Relaxed structures: NiAl(110) on NbC(001) (rock salt structure)

The metal film is strained to fit the substrate, and the learned potential PET-MAD placed it. DFT then relaxed the substrate's upper half and the film's two nearest planes, with the rest of the film rigid.

The substrate's slab alone (24 C and 24 Nb atoms), relaxed in r2SCAN+rVV10:
48
Lattice="3.1645 6.3291 0 -6.3291 6.3291 0 0 0 26.0764" pbc="T T F"
C -0.001 3.163 5.5
C -3.165 6.328 5.5
C -0.001 6.328 5.5
C 3.164 6.328 5.5
C -3.165 9.492 5.5
C -0.001 9.492 5.5
Nb -1.583 1.582 5.676
Nb -4.747 4.746 5.676
Nb -1.583 4.746 5.676
Nb 1.582 4.746 5.676
Nb -4.747 7.911 5.676
Nb -1.583 7.911 5.676
Nb 0 0 7.774
C -1.582 1.582 7.774
Nb -3.165 3.164 7.774
Nb 0 3.164 7.774
C -4.747 4.747 7.774
C -1.582 4.747 7.774
C 1.582 4.747 7.774
Nb -3.165 6.329 7.774
Nb 0 6.329 7.774
C -4.747 7.911 7.774
C -1.582 7.911 7.774
Nb -3.165 9.494 7.774
Nb -1.583 4.745 9.935
Nb 1.581 4.745 9.935
Nb -4.748 7.91 9.935
Nb -1.583 7.91 9.935
Nb 1.581 7.91 9.935
Nb -1.583 11.075 9.935
C -0.001 3.163 10.056
C -3.166 6.328 10.056
C -0.001 6.328 10.056
C 3.164 6.328 10.056
C -3.166 9.492 10.056
C -0.001 9.492 10.056
Nb -0.001 3.163 12.104
Nb -3.166 6.328 12.104
Nb -0.001 6.328 12.104
Nb 3.163 6.328 12.104
Nb -3.166 9.492 12.104
Nb -0.001 9.492 12.104
C -1.583 4.745 12.274
C 1.581 4.745 12.274
C -4.748 7.91 12.274
C -1.583 7.91 12.274
C 1.581 7.91 12.274
C -1.583 11.075 12.274

The strained film alone (20 Al and 20 Ni atoms), relaxed in r2SCAN+rVV10:
40
Lattice="3.1645 6.3291 0 -6.3291 6.3291 0 0 0 26.0764" pbc="T T F"
Al -0.392 2.012 14.547
Al -2.291 5.81 14.547
Al 0.241 7.076 14.547
Al -4.19 9.607 14.547
Al -1.658 10.873 14.547
Ni -2.608 3.278 14.693
Ni -0.076 4.544 14.693
Ni 2.456 5.81 14.693
Ni -4.506 7.076 14.693
Ni -1.975 8.341 14.693
Ni 0.874 2.645 16.628
Al -1.341 3.911 16.605
Ni -3.557 5.176 16.628
Al 1.19 5.177 16.605
Al -5.772 6.442 16.605
Ni -1.025 6.442 16.628
Al -3.24 7.708 16.605
Ni 1.507 7.708 16.628
Al -0.709 8.974 16.605
Ni -2.924 10.24 16.628
Al -0.392 2.011 18.616
Ni -2.607 3.277 18.616
Ni -0.075 4.543 18.616
Al -2.29 5.809 18.616
Ni 2.456 5.809 18.616
Ni -4.506 7.075 18.616
Al 0.241 7.075 18.616
Ni -1.974 8.341 18.616
Al -4.189 9.606 18.616
Al -1.657 10.872 18.616
Ni 0.874 2.644 20.636
Al -1.341 3.91 20.636
Ni -3.556 5.176 20.636
Al 1.191 5.176 20.636
Al -5.771 6.442 20.636
Ni -1.025 6.442 20.636
Al -3.24 7.708 20.636
Ni 1.507 7.708 20.636
Al -0.708 8.973 20.636
Ni -2.923 10.239 20.636
